Relaxed structures: amorphous SiO2/HfO2 with an oxide layer of 75% Ga and 25% Po

Each slab has the added oxide between SiO2 below and HfO2 above. Learned potentials melted, quenched and relaxed it. DFT then relaxed only its middle, for up to 12 steps.

A slab (Ga6Hf24O109Po2Si24), relaxed in r2SCAN:
165
Lattice="10.5 0 0 0 10.5 0 0 0 29" pbc="T T F"
O 0.847 8.879 5.227
O 0.932 1.259 5.443
O 0.265 6.257 5.554
O 2.784 7.264 5.57
Si 1.23 7.497 5.998
O 1.045 3.868 6.148
Si 0.783 10.255 6.078
O 8.918 4.305 6.216
O 5.348 8.243 6.18
O 4.71 5.647 6.307
Si 4.135 7.156 6.426
Si 10.377 4.962 6.461
Si 1.398 2.364 6.572
O 9.794 10.191 6.675
O 8.168 1.87 6.798
O 2.973 2.084 6.874
O 4.761 0.127 6.964
O 6.418 3.913 6.995
O 2.071 10.156 7.097
Si 7.937 3.423 7.171
Si 5.804 9.42 7.248
O 7.31 9.97 7.179
Si 8.584 0.428 7.422
Si 3.33 0.616 7.503
Si 5.347 4.935 7.623
O 1.03 7.616 7.627
O 0.608 2.029 7.953
O 10.328 5.417 8.023
O 3.703 7.353 7.985
O 4.253 4.157 8.532
O 5.888 6.121 8.645
O 8.192 3.64 8.745
Si 0.256 6.779 8.792
O 5.713 8.797 8.752
O 9.165 0.664 8.944
Si 4.938 7.411 9.042
O 3.46 0.611 9.111
Si 10.484 1.499 9.356
O 9.547 7.659 9.398
O 1.457 6.452 9.851
O 2.455 2.812 10.009
Si 3.802 3.714 10.003
O 1.073 0.642 10.225
Si 2.584 1.22 10.316
O 10.05 2.707 10.318
Si 8.72 3.619 10.279
O 4.077 7.363 10.434
O 4.985 2.765 10.572
Si 2.763 6.436 10.823
O 3.441 4.969 10.934
Si 9.139 8.236 10.865
O 8.223 9.555 10.852
O 9.134 5.016 10.959
O 5.93 0.245 11.265
O 7.608 3.031 11.291
Si 5.016 1.541 11.641
O 8.157 7.229 11.636
O 3.454 1.032 11.686
O 0.028 8.404 11.695
Si 7.271 10.176 11.995
Si 8.688 5.861 12.297
O 2.141 6.797 12.273
O 8.107 0.914 12.636
Si 7.416 2.381 12.754
Si 0.712 7.42 12.813
O 5.787 2.169 12.944
O 7.465 5.263 13.116
O 10.109 6.21 13.079
O 6.92 9.277 13.318
O 2.096 0.467 14.137
O 8.079 3.016 14.081
O 1.212 8.252 14.081
O 3.318 3.326 14.425
Po 1.422 2.462 14.452
O 9.243 9.059 14.591
Ga 6.642 4.893 14.687
Si 7.709 9.365 14.748
Ga 0.41 9.825 14.733
O 10.196 1.111 14.876
O 5.489 6.28 15.17
Ga 8.607 1.791 15.378
Po 3.255 6.687 15.416
O 7.424 0.361 15.503
O 3.873 8.562 15.497
Ga 3.077 10.21 15.555
O 5.864 3.508 15.711
Ga 4.123 2.624 15.898
O 0.279 3.817 15.979
O 7.813 5.621 16.006
O 6.995 8.551 15.965
O 4.524 0.712 16.163
O 1.39 9.868 16.338
O 2.083 2.151 16.375
Ga 9.18 4.527 16.377
O 1.533 6.73 16.542
O 8.227 2.878 16.839
Hf 6.253 6.88 17.015
Hf 6.283 10.273 17.201
O 4.191 6.301 17.315
O 4.208 3.276 17.676
Hf 6.344 3.341 17.718
O 10.22 1.476 17.797
Hf 0.978 3.167 17.945
O 5.457 8.622 17.924
O 9.802 5.095 18.054
O 0.088 8.56 18.222
Hf 1.048 10.432 18.198
O 5.954 1.455 18.263
O 6.341 5.241 18.362
Hf 0.952 6.604 18.381
O 2.911 9.942 18.547
O 7.929 10.247 18.513
O 2.021 4.76 18.648
O 7.813 7.211 18.608
O 2.104 1.786 18.929
Hf 3.961 5.237 19.148
Hf 4.05 1.623 19.314
Hf 8.947 1.713 19.352
O 7.748 3.387 19.356
O 2.552 7.135 19.377
Hf 4.039 8.565 19.419
Hf 8.977 8.687 19.364
Hf 8.356 5.366 19.455
O 10.321 3.13 19.8
O 4.832 3.433 19.928
O 5.03 6.812 19.936
O 9.961 6.792 19.943
O 10.171 10.45 19.901
O 4.941 10.372 19.971
O 3.728 1.632 21.512
O 8.975 1.63 21.509
O 3.723 5.123 21.514
O 8.972 5.123 21.516
O 3.726 8.622 21.516
O 8.975 8.62 21.514
O 1.001 1.626 21.709
O 6.252 1.625 21.704
O 0.998 5.125 21.718
O 6.249 5.124 21.712
O 1 8.623 21.712
O 6.25 8.623 21.709
Hf 5.135 3.374 21.997
Hf 10.385 3.374 22.001
Hf 5.135 6.872 21.998
Hf 10.386 6.874 22.004
Hf 5.138 10.375 21.998
Hf 10.389 10.375 21.996
Hf 2.473 1.625 23.096
Hf 7.723 1.625 23.093
Hf 2.472 5.123 23.101
Hf 7.721 5.123 23.099
Hf 2.471 8.623 23.099
Hf 7.721 8.623 23.097
O 1.323 3.373 23.528
O 3.764 3.374 23.471
O 6.573 3.373 23.522
O 9.014 3.373 23.473
O 1.323 6.876 23.532
O 3.763 6.873 23.469
O 6.573 6.875 23.525
O 9.013 6.874 23.474
O 1.326 10.375 23.522
O 3.766 10.377 23.468
O 6.575 10.376 23.522
O 9.014 10.377 23.463
